Relaxed point defects in Cd4TeS7 (R3)

Each is one defect in a periodic cell, named by the atoms that it adds and removes. Nearby atoms may have rearranged, and its site needn't be the most stable one. Unless it was free, the lattice is the bulk crystal's, which may come from another functional.

One S vacancy (Cd16S27Te4, charge -3, atomic moments summing to 0.6 μB), relaxed in r2SCAN+rVV10:
47
Lattice="0 0 -11.0681 -9.1347 5.2739 -3.6894 9.1347 5.2739 -3.6894" pbc="T T T"
S -4.549 7.897 -15.558
S 4.531 7.829 -15.468
Cd 2.354 9.126 -14.804
Cd 9.078 5.299 -14.637
Cd -4.477 5.62 -14.545
S 6.691 5.541 -13.394
S -2.129 5.709 -13.293
S 1.437 7.134 -13.201
S 0.807 3.274 -13.135
S 3.119 6.079 -12.575
S -0.801 2.136 -12.494
S -2.238 7.619 -12.467
S -5.972 6.21 -12.334
Cd -2.291 3.783 -11.232
Cd 6.603 3.876 -11.071
Cd 4.515 7.883 -11.077
Cd 2.601 3.845 -10.962
Cd 0.054 8.175 -11.001
Cd -4.436 7.874 -10.786
Te 9.074 5.245 -10.639
Te 0.105 5.3 -10.428
S -3.571 5.391 -9.775
S 5.373 5.759 -9.551
S 1.524 1.86 -9.539
S 2.309 8.271 -9.49
S -2.438 2.203 -8.968
S -5.315 4.591 -8.995
S -1.38 8.822 -8.837
S 3.759 4.764 -8.7
S -0.108 5.243 -8.031
S -8.9 5.393 -7.858
Cd -0.285 2.689 -7.541
Cd -2.394 6.522 -7.382
Cd 2.185 6.449 -7.232
S 6.221 4.616 -6.046
S 0.772 8.372 -6.012
S -3.168 4.388 -5.877
S 2.078 4.871 -5.271
S -0.936 7.448 -5.284
S -1.396 3.511 -5.225
S -6.787 4.877 -4.907
Te 4.31 2.549 -4.183
Cd -1.99 1.309 -3.812
Cd 4.228 5.308 -3.823
Cd 0.105 5.448 -3.833
Cd 2.166 1.3 -3.152
Te -4.484 2.727 -3.102

One interstitial Te atom (Cd16S28Te5, charge -1, atomic moments summing to 0.6 μB), loosely relaxed in r2SCAN+rVV10:
49
Lattice="0 0 -11.0681 -9.1347 5.2739 -3.6894 9.1347 5.2739 -3.6894" pbc="T T T"
S 4.495 7.813 -15.378
Cd 4.614 5.314 -14.754
Cd -4.672 5.4 -14.788
Cd 2.336 9.177 -14.795
Te -1.163 7.45 -14.652
S 6.897 5.758 -13.33
S 1.629 7.013 -13.329
S -2.799 5.339 -12.953
S -6.005 6.118 -12.553
S 3.339 6.122 -12.491
S -2.455 7.217 -12.139
S -0.003 10.402 -11.851
S 4.462 2.687 -11.671
Cd 6.372 4.45 -11.213
Cd 2.33 3.927 -11.065
Cd 0.165 7.923 -11.146
Cd -2.5 3.825 -10.887
Te -0.041 5.203 -10.76
S 2.343 8.261 -9.594
S 1.4 1.774 -9.537
S -3.838 5.8 -9.526
S 5.331 5.868 -9.428
S -1.352 8.723 -8.957
S -2.289 2.379 -8.769
S -5.473 4.716 -8.847
S 3.679 4.772 -8.828
S 0.105 5.308 -7.949
Cd -2.14 6.331 -7.549
Cd -6.93 6.457 -7.521
Cd 4.472 2.675 -7.354
Cd -4.566 2.713 -7.328
Cd 0.118 2.945 -7.265
Cd 7.077 6.438 -7.318
Cd 2.259 6.465 -7.315
Te 0.007 0.211 -6.866
Te -4.46 7.832 -6.687
S 1.214 8.571 -6.166
S 6.066 4.431 -5.903
S -0.767 8.043 -5.889
S 2.375 3.025 -5.816
S -3.066 4.442 -5.813
S -6.757 4.967 -5.3
S -1.422 3.402 -5.079
S 2.313 4.942 -5.029
Cd -8.997 5.307 -3.836
Cd 0.093 4.945 -3.462
Te -4.46 2.596 -3.008
S 0.926 2.865 -2.227
S -0.817 2.048 -1.461

One interstitial S atom (Cd16S29Te4, charge -4), loosely relaxed in r2SCAN+rVV10:
49
Lattice="0 0 -11.0681 -9.1347 5.2739 -3.6894 9.1347 5.2739 -3.6894" pbc="T T T"
Cd 0.008 10.515 -18.329
Cd -2.539 9.027 -15.623
S 4.405 7.993 -15.418
Cd -4.534 5.512 -14.785
Cd -0.053 5.327 -14.699
Cd 2.124 9.177 -14.572
S -4.425 7.991 -14.404
S 6.692 5.822 -13.681
S 0.84 3.281 -13.158
S -2.362 5.32 -13.212
S 1.47 6.958 -13.176
S -1.43 8.465 -12.887
S 3.287 6.041 -12.709
S -0.728 2.178 -12.386
S -6.143 5.955 -12.417
S -2.42 6.867 -11.864
Cd 2.574 3.914 -11.168
Cd 4.587 7.883 -11.146
Cd -2.322 3.802 -11
Cd 0.286 8.59 -11.003
Te 8.772 5.139 -10.828
Te 0.202 5.384 -10.453
S -3.883 5.594 -9.751
S 1.473 1.769 -9.634
S 5.382 6.038 -9.496
S 2.374 8.382 -9.497
S -2.297 2.301 -8.906
S -1.385 8.781 -8.913
S -5.463 4.661 -8.762
S 3.656 5.125 -8.832
S -0.03 5.136 -8.059
Cd 4.42 2.799 -7.923
Cd -2.309 6.378 -7.784
Cd 2.127 6.575 -7.373
Cd 0.129 2.586 -7.337
Te -4.348 8.028 -6.785
S 2.413 2.994 -6.069
S 6.133 4.44 -6.142
S 0.837 8.276 -5.987
S -3.058 4.514 -5.907
S -0.825 7.179 -5.426
S 2.188 4.89 -5.257
S -1.374 3.518 -5.195
S -6.789 4.993 -4.959
S 0.385 0.49 -4.157
Cd 4.496 5.373 -4.121
Cd -1.907 1.277 -3.637
Cd 2.453 1.449 -3.413
Te -4.437 2.636 -3.052

One interstitial S atom (Cd16S29Te4, charge -3, atomic moments summing to 0.6 μB), relaxed in r2SCAN+rVV10:
49
Lattice="0 0 -11.0681 -9.1347 5.2739 -3.6894 9.1347 5.2739 -3.6894" pbc="T T T"
S 4.502 7.886 -15.397
Cd -4.582 5.555 -14.867
Cd -0.054 5.338 -14.679
Cd 2.222 9.1 -14.653
S 6.794 5.717 -13.488
S 0.842 3.206 -13.225
S -2.392 5.268 -13.235
S 1.524 6.958 -13.196
S -1.435 8.326 -12.831
S 3.325 6.054 -12.676
S -0.768 2.14 -12.482
S -6.137 5.957 -12.443
S -2.461 6.841 -11.916
Cd 6.667 3.872 -11.611
Cd 2.57 3.879 -11.243
Cd -2.283 3.748 -11.006
Cd 0.319 8.358 -10.954
S 4.695 2.724 -10.671
Te 8.985 5.301 -10.581
Te 0.181 5.332 -10.47
S -3.827 5.573 -9.73
S 1.46 1.76 -9.646
S 5.403 5.959 -9.554
S 2.419 8.385 -9.478
S -2.274 2.289 -8.865
S -1.407 8.779 -8.926
S -5.429 4.639 -8.814
S 3.636 5.153 -8.839
S -0.043 5.285 -8.062
Cd 4.376 2.812 -7.928
Cd -2.361 6.483 -7.719
Cd 0.089 2.746 -7.457
Cd -4.524 2.636 -7.392
Cd 2.136 6.634 -7.319
S 2.352 3.08 -6.105
S 6.103 4.426 -6.149
S -3.061 4.505 -5.902
S 0.806 8.36 -5.93
S -0.873 7.297 -5.336
S -1.363 3.543 -5.189
S 2.206 4.951 -5.223
S -6.8 5.068 -5.126
S 0.251 0.332 -4.104
Cd 4.578 5.266 -4.052
Cd 2.413 1.474 -3.869
Cd -2.062 1.293 -3.76
Cd -9.092 5.267 -3.685
Te -4.501 2.708 -3.034
Te 4.665 2.693 -2.961

Te in place of one S atom (Cd16S27Te5, charge -3, atomic moments summing to 0.6 μB), loosely relaxed in r2SCAN+rVV10:
48
Lattice="0 0 -11.0681 -9.1347 5.2739 -3.6894 9.1347 5.2739 -3.6894" pbc="T T T"
Cd -0.006 10.527 -18.424
S 0.807 8.476 -16.946
S -0.895 7.684 -16.075
Cd 4.702 5.404 -14.761
Cd 2.224 9.246 -14.786
S -2.232 5.692 -13.473
S 1.455 7.098 -13.353
S 6.823 5.674 -13.312
S -5.916 6.056 -12.663
S 3.163 6.199 -12.593
S -2.3 7.564 -12.573
S -0.822 2.105 -12.503
S 4.642 2.731 -11.68
S -4.586 2.758 -11.704
S -0.052 10.354 -11.565
Cd 2.33 3.97 -11.397
Cd -2.329 4.052 -11.369
Cd -4.503 7.834 -11.098
Cd 0.029 7.872 -11.118
Cd 6.866 4.1 -10.958
Cd 4.556 7.9 -11.006
Te 0.027 5.182 -10.394
S 1.638 1.794 -9.85
S -3.699 5.657 -9.561
S 5.372 5.769 -9.548
S 2.288 8.192 -9.542
S -2.469 2.379 -9.04
S -5.408 4.699 -8.872
S 3.702 4.705 -8.906
S -1.385 8.678 -8.805
Cd -0.073 3.081 -8.194
Cd 2.076 6.398 -7.474
Cd -2.134 6.491 -7.443
Cd -7.034 6.316 -7.285
Cd 6.967 6.408 -7.292
S -0.065 5.25 -6.953
Te 0.031 0.456 -6.909
Te -4.556 7.805 -6.706
Te 4.469 7.822 -6.716
Te 2.209 2.864 -5.916
S 6.058 4.342 -5.863
S -3.174 4.332 -5.82
S -6.854 4.846 -5.089
S 2.515 5.096 -4.963
S -1.594 3.358 -4.898
Cd 0.027 5.328 -4.063
Cd -4.514 5.385 -3.772
S 0.784 3.036 -2.361

S in place of one Te atom (Cd16S29Te3, charge -8), loosely relaxed in r2SCAN+rVV10:
48
Lattice="0 0 -11.0681 -9.1347 5.2739 -3.6894 9.1347 5.2739 -3.6894" pbc="T T T"
Cd -0.012 10.52 -17.748
S -0.817 7.326 -16.146
S -4.513 7.885 -14.977
Cd -2.271 9.173 -14.856
S -0.005 10.492 -14.88
Cd -0.015 5.273 -14.421
S 1.547 7.2 -13.365
S -2.43 5.689 -13.35
S 6.609 5.688 -13.316
S -0.776 2.004 -12.462
S 3.166 6.22 -12.51
S -2.335 7.577 -12.485
S -5.95 6.172 -12.432
Cd 2.489 3.911 -11.298
S -4.593 2.74 -11.217
Cd -2.337 3.827 -11.235
Cd -0.045 8.132 -11.208
Cd -6.829 4.024 -11.144
Te 0.042 5.275 -10.864
Cd -4.538 7.923 -10.749
S -3.696 5.624 -9.662
S 5.445 5.63 -9.678
S 2.152 8.35 -9.7
S 1.608 1.944 -9.619
S 3.81 4.685 -8.816
S -5.375 4.778 -8.778
S -1.318 8.866 -8.804
S -2.335 2.295 -8.743
Cd 2.104 6.414 -7.684
S -0.056 5.151 -7.602
Cd -2.106 6.583 -7.567
Cd -0.038 2.548 -7.405
Cd -6.918 6.475 -7.429
Cd -4.556 2.651 -7.131
Te 4.499 7.861 -7.127
S 2.164 3.013 -5.96
S -3.022 4.515 -5.959
S 6.197 4.552 -5.999
S 0.898 8.133 -5.951
S -1.424 3.512 -5.086
S -6.993 4.94 -5.099
S 2.144 4.912 -5.125
S 0.026 0.054 -4.349
Cd 4.489 5.525 -3.995
Cd -4.643 5.376 -3.863
Cd -2.102 1.307 -3.791
Te 4.618 2.728 -3.484
S 0.844 2.946 -2.286
